Relaxed structures: I4/mcm Mo5Si3(100) on Pm-3n W(100)

1 cell of Mo5Si3(100) on 2 of W(100), with [001] along [010]; the film is strained by +4.6% and +3.0% in the plane and −2.1% along its normal. The learned potential PET-MAD placed the film on the substrate, for up to three pairs of terminations. DFT then relaxed up to 6 Å on each side of the interface, with the rest of the substrate held and the rest of the film rigid, and the same atoms of each slab alone.

The interface (30 Mo, 18 Si and 40 W atoms), relaxed in r2SCAN+rVV10:
88
Lattice="5.037 0 0 0 10.0741 0 0 0 40.32" pbc="T T F"
W 5.032 2.516 7.258
W 5.032 7.553 7.258
W 0.002 0 8.221
W 0.002 5.037 8.221
W 2.521 1.248 8.461
W 2.522 3.786 8.462
W 2.521 6.285 8.461
W 2.522 8.823 8.462
W 0 2.517 9.637
W 0 7.554 9.637
W 1.252 0 10.887
W 2.519 2.519 10.909
W 1.252 5.037 10.887
W 3.79 5.035 10.887
W 2.519 7.556 10.909
W 3.79 10.072 10.887
W 0.001 2.517 12.174
W 0.001 7.554 12.174
W 0 0 13.414
W 2.519 1.259 13.414
W 2.519 3.778 13.414
W 0 5.037 13.414
W 2.519 6.296 13.414
W 2.519 8.815 13.414
W 0.002 2.517 14.728
W 5.036 7.558 14.712
W 2.519 2.517 15.886
W 1.255 5.047 15.909
W 3.78 5.046 15.909
W 2.519 7.558 15.946
W 1.259 10.069 15.936
W 3.782 10.065 15.935
W 0.002 2.508 17.347
W 0.003 7.533 17.273
W 2.52 3.83 18.23
W 2.52 1.251 18.301
W 0.001 0.036 18.444
W 0 4.943 18.436
W 2.519 6.346 18.406
W 2.52 8.82 18.474
Mo 5.036 7.535 19.864
Mo 1.165 2.696 20.312
Mo 3.886 2.686 20.31
Si 1.271 5.277 20.589
Si 3.769 5.272 20.591
Mo 1.277 0.006 20.785
Mo 3.768 10.058 20.788
Mo 2.514 7.45 21.217
Si 2.526 1.769 22.297
Si 0.02 8.466 22.277
Mo 2.519 4.389 22.636
Mo 0.004 5.994 22.73
Mo -0.001 1.016 23.162
Mo 2.516 9.431 23.257
Si 0.002 3.539 23.657
Si 2.52 6.879 23.698
Mo 2.519 2.471 24.646
Mo 0.003 8.025 24.658
Si 1.259 0.205 25.299
Si 3.779 0.206 25.298
Mo 1.261 5.244 25.298
Mo 3.778 5.242 25.299
Mo 0.003 2.471 26.007
Mo 2.518 8.016 26.006
Si 2.521 3.545 26.875
Si 5.035 6.941 26.876
Mo 2.522 0.994 27.431
Mo 5.034 9.494 27.427
Mo 0.005 4.455 27.884
Mo 2.516 6.032 27.882
Si 0.004 1.881 28.409
Si 2.517 8.607 28.409
Mo 2.521 2.93 29.316
Mo 0.001 7.56 29.316
Mo 1.262 0.208 30.02
Mo 3.78 0.207 30.021
Si 1.256 5.246 29.969
Si 3.775 5.243 29.963
Mo 0.002 2.946 30.69
Mo 2.521 7.544 30.689
Si 2.526 1.894 31.707
Si 0.011 8.598 31.71
Mo 2.515 4.52 32.027
Mo 5.021 5.971 32.027
Mo 0.015 1.102 32.394
Mo 2.534 9.397 32.392
Si 5.019 3.634 33.099
Si 2.487 6.858 33.097

The strained slab of I4/mcm Mo5Si3(100) alone (30 Mo and 18 Si atoms), relaxed in r2SCAN+rVV10:
48
Lattice="5.037 0 0 0 10.0741 0 0 0 25.92" pbc="T T F"
Mo 2.577 3.024 6.567
Mo 0.059 7.468 6.567
Si 1.315 5.244 6.698
Si 3.833 5.247 6.698
Mo 1.314 0.208 7.074
Mo 3.833 0.209 7.075
Mo 0.055 3.006 7.628
Mo 2.573 7.486 7.628
Si 2.572 1.829 8.624
Si 0.053 8.663 8.625
Mo 2.575 4.462 8.936
Mo 0.055 6.032 8.935
Mo 0.055 1.069 9.527
Mo 2.573 9.425 9.528
Si 0.056 3.601 10.045
Si 2.574 6.892 10.044
Mo 2.574 2.494 10.962
Mo 0.053 7.996 10.962
Si 1.313 0.208 11.62
Si 3.833 0.209 11.618
Mo 1.315 5.247 11.618
Mo 3.832 5.245 11.619
Mo 0.057 2.474 12.327
Mo 2.572 8.019 12.326
Si 2.575 3.548 13.195
Si 0.052 6.944 13.196
Mo 0.051 9.497 13.748
Mo 2.577 0.997 13.751
Mo 0.059 4.458 14.204
Mo 2.57 6.035 14.202
Si 0.058 1.883 14.729
Si 2.571 8.61 14.729
Mo 2.576 2.933 15.636
Mo 0.055 7.563 15.636
Mo 1.316 0.211 16.34
Mo 3.834 0.21 16.341
Si 1.31 5.249 16.29
Si 3.829 5.246 16.284
Mo 0.057 2.949 17.01
Mo 2.575 7.547 17.009
Si 2.581 1.897 18.027
Si 0.066 8.601 18.03
Mo 2.569 4.523 18.347
Mo 0.038 5.974 18.347
Mo 0.07 1.105 18.714
Mo 2.588 9.4 18.712
Si 0.036 3.637 19.419
Si 2.541 6.861 19.417

The interface (30 Mo, 18 Si and 40 W atoms), relaxed in r2SCAN+rVV10:
88
Lattice="5.037 0 0 0 10.0741 0 0 0 40.32" pbc="T T F"
W 5.032 2.516 7.429
W 5.032 7.553 7.429
W 0.002 0 8.392
W 0.002 5.037 8.392
W 2.521 1.248 8.632
W 2.522 3.786 8.633
W 2.521 6.285 8.632
W 2.522 8.823 8.633
W 0 2.517 9.809
W 0 7.554 9.809
W 1.252 0 11.058
W 2.519 2.519 11.08
W 1.252 5.037 11.058
W 3.79 5.035 11.059
W 2.519 7.556 11.08
W 3.79 10.072 11.059
W 0.001 2.517 12.345
W 0.001 7.554 12.345
W 0 0 13.585
W 2.519 1.259 13.585
W 2.519 3.778 13.585
W 0 5.037 13.585
W 2.519 6.296 13.585
W 2.519 8.815 13.585
W 5.032 2.518 14.898
W 0.007 7.549 14.91
W 2.53 7.544 16.034
W 1.234 0.003 16.096
W 3.784 0.013 16.087
W 2.505 2.513 16.103
W 1.266 5.024 16.095
W 3.793 5.017 16.093
W 5.001 2.5 17.495
W 0.03 7.598 17.513
W 2.553 8.829 18.322
W 2.457 1.294 18.466
W 2.541 6.276 18.451
W 2.473 3.778 18.637
W 0.011 5.057 18.564
W 4.988 9.989 18.85
Si 1.132 7.796 20.078
Mo 4.863 2.344 20.236
Si 3.759 4.848 20.632
Mo 3.777 7.459 20.576
Mo 2.296 0.085 20.736
Mo 1.326 5.335 20.94
Si 2.231 2.777 21.29
Si 4.778 9.694 21.44
Mo 1.909 8.299 22.508
Mo 4.663 3.769 22.632
Si 3.236 6.085 22.964
Mo 3.378 1.118 23.078
Mo 0.869 1.151 23.105
Si 0.715 6.114 23.192
Mo 2.114 3.853 23.795
Mo 4.497 8.341 23.794
Si 2.076 9.491 24.691
Si 4.546 2.668 24.788
Mo 4.554 5.292 25.229
Mo 2.042 6.867 25.233
Mo 4.562 0.254 25.685
Mo 2.036 1.831 25.684
Si 2.037 4.383 26.239
Si 4.561 7.775 26.238
Mo 4.556 3.304 27.109
Mo 2.04 8.854 27.108
Si 0.781 1.042 27.815
Si 3.298 1.041 27.817
Mo 0.779 6.077 27.816
Mo 3.299 6.08 27.815
Mo 2.041 3.313 28.493
Mo 4.559 8.846 28.492
Si 4.558 4.409 29.418
Si 2.039 7.75 29.418
Mo 2.037 0.226 29.912
Mo 4.559 1.864 29.913
Mo 2.048 5.342 30.468
Mo 4.558 6.817 30.469
Si 2.038 2.693 30.843
Si 4.556 9.467 30.842
Mo 4.563 3.851 31.858
Mo 2.036 8.31 31.855
Mo 0.775 1.048 32.363
Mo 3.305 1.043 32.364
Si 0.783 6.076 32.668
Si 3.302 6.086 32.673
Mo 2.058 3.783 32.932
Mo 4.575 8.382 32.933

The strained slab of I4/mcm Mo5Si3(100) alone (30 Mo and 18 Si atoms), relaxed in r2SCAN+rVV10:
48
Lattice="5.037 0 0 0 10.0741 0 0 0 25.92" pbc="T T F"
Si 4.539 4.523 6.5
Si 2.017 7.613 6.5
Mo 2.04 0.051 7.181
Mo 4.558 2.012 7.182
Mo 2.026 5.292 7.564
Mo 4.545 6.844 7.563
Si 2.041 2.665 7.901
Si 4.559 9.471 7.901
Mo 4.545 3.786 8.918
Mo 2.028 8.351 8.918
Mo 0.787 1.03 9.569
Mo 3.306 1.033 9.57
Si 0.774 6.067 9.61
Si 3.292 6.071 9.609
Mo 2.034 3.775 10.283
Mo 4.556 8.363 10.282
Si 4.561 2.693 11.176
Si 2.046 9.444 11.176
Mo 4.557 5.281 11.706
Mo 2.045 6.856 11.71
Mo 4.565 0.243 12.162
Mo 2.039 1.82 12.161
Si 2.04 4.372 12.716
Si 4.564 7.764 12.715
Mo 4.559 3.293 13.586
Mo 2.043 8.843 13.585
Si 0.784 1.031 14.292
Si 3.301 1.03 14.293
Mo 0.782 6.067 14.293
Mo 3.302 6.069 14.292
Mo 2.044 3.302 14.97
Mo 4.561 8.835 14.969
Si 4.561 4.398 15.895
Si 2.042 7.739 15.895
Mo 2.04 0.215 16.389
Mo 4.562 1.853 16.39
Mo 2.051 5.331 16.945
Mo 4.561 6.806 16.945
Si 2.041 2.683 17.32
Si 4.559 9.456 17.319
Mo 4.566 3.84 18.334
Mo 2.039 8.3 18.332
Mo 0.778 1.037 18.84
Mo 3.308 1.032 18.841
Si 0.786 6.065 19.145
Si 3.305 6.075 19.15
Mo 2.061 3.773 19.409
Mo 4.578 8.371 19.41

The interface (30 Mo, 18 Si and 40 W atoms), relaxed in r2SCAN+rVV10:
88
Lattice="5.037 0 0 0 10.0741 0 0 0 38.4" pbc="T T F"
W 2.52 2.518 6.784
W 2.52 7.555 6.784
W 3.787 0.003 6.905
W 1.271 5.031 6.908
W 3.787 5.04 6.905
W 1.271 10.068 6.908
W 0 2.517 7.769
W 0 7.554 7.769
W 0.002 0 9.242
W 2.518 1.267 9.237
W 2.521 3.767 9.236
W 0.002 5.037 9.242
W 2.518 6.304 9.237
W 2.521 8.803 9.236
W 0.001 2.519 10.409
W 0.001 7.555 10.409
W 1.259 0 11.712
W 3.778 0 11.712
W 2.519 2.519 11.712
W 1.259 5.037 11.712
W 3.778 5.037 11.712
W 2.519 7.556 11.712
W 5.028 7.538 12.934
W 0.018 2.531 12.973
W 0.017 0.016 14.178
W 2.559 1.275 14.234
W 2.486 6.287 14.228
W 2.515 8.819 14.169
W 2.552 3.776 14.309
W 5.032 5.024 14.269
W 4.961 7.557 15.434
W 0.148 2.508 15.549
W 1.255 9.998 16.596
W 3.772 10.06 16.643
W 2.378 7.594 16.663
W 3.642 5.193 16.756
W 2.901 2.519 16.879
W 1.096 5.004 16.876
W 4.833 7.686 17.974
W 0.827 1.939 18.144
Si 4.364 3.654 18.653
Si 2.256 6.434 18.814
Mo 2.185 9.063 19.137
Mo 4.482 0.22 19.272
Mo 2.084 4.006 19.61
Mo 4.686 5.728 19.798
Si 2.176 1.422 20.236
Si 4.68 8.116 20.416
Mo 4.644 2.531 21.022
Mo 2.151 7.07 21.181
Si 0.889 4.768 21.818
Si 3.385 4.777 21.806
Mo 0.865 9.848 21.83
Mo 3.36 9.802 21.883
Mo 2.142 2.55 22.526
Mo 4.662 7.012 22.599
Si 4.646 1.458 23.366
Si 2.086 8.153 23.425
Mo 4.647 4.001 23.947
Mo 2.135 5.576 23.951
Mo 2.129 0.54 24.402
Mo 4.655 9.037 24.404
Si 2.13 3.092 24.957
Si 4.654 6.484 24.956
Mo 4.649 2.013 25.827
Mo 2.133 7.563 25.826
Mo 0.872 4.787 26.534
Mo 3.392 4.789 26.533
Si 0.874 9.825 26.533
Si 3.391 9.824 26.535
Mo 2.134 2.022 27.211
Mo 4.652 7.555 27.21
Si 4.651 3.118 28.136
Si 2.132 6.459 28.136
Mo 4.652 0.574 28.631
Mo 2.13 9.009 28.63
Mo 2.141 4.051 29.186
Mo 4.651 5.526 29.187
Si 2.131 1.402 29.561
Si 4.649 8.176 29.56
Mo 4.656 2.56 30.576
Mo 2.129 7.019 30.573
Mo 0.868 9.831 31.081
Mo 3.398 9.826 31.082
Si 0.876 4.785 31.386
Si 3.395 4.795 31.391
Mo 2.151 2.493 31.65
Mo 4.668 7.091 31.651
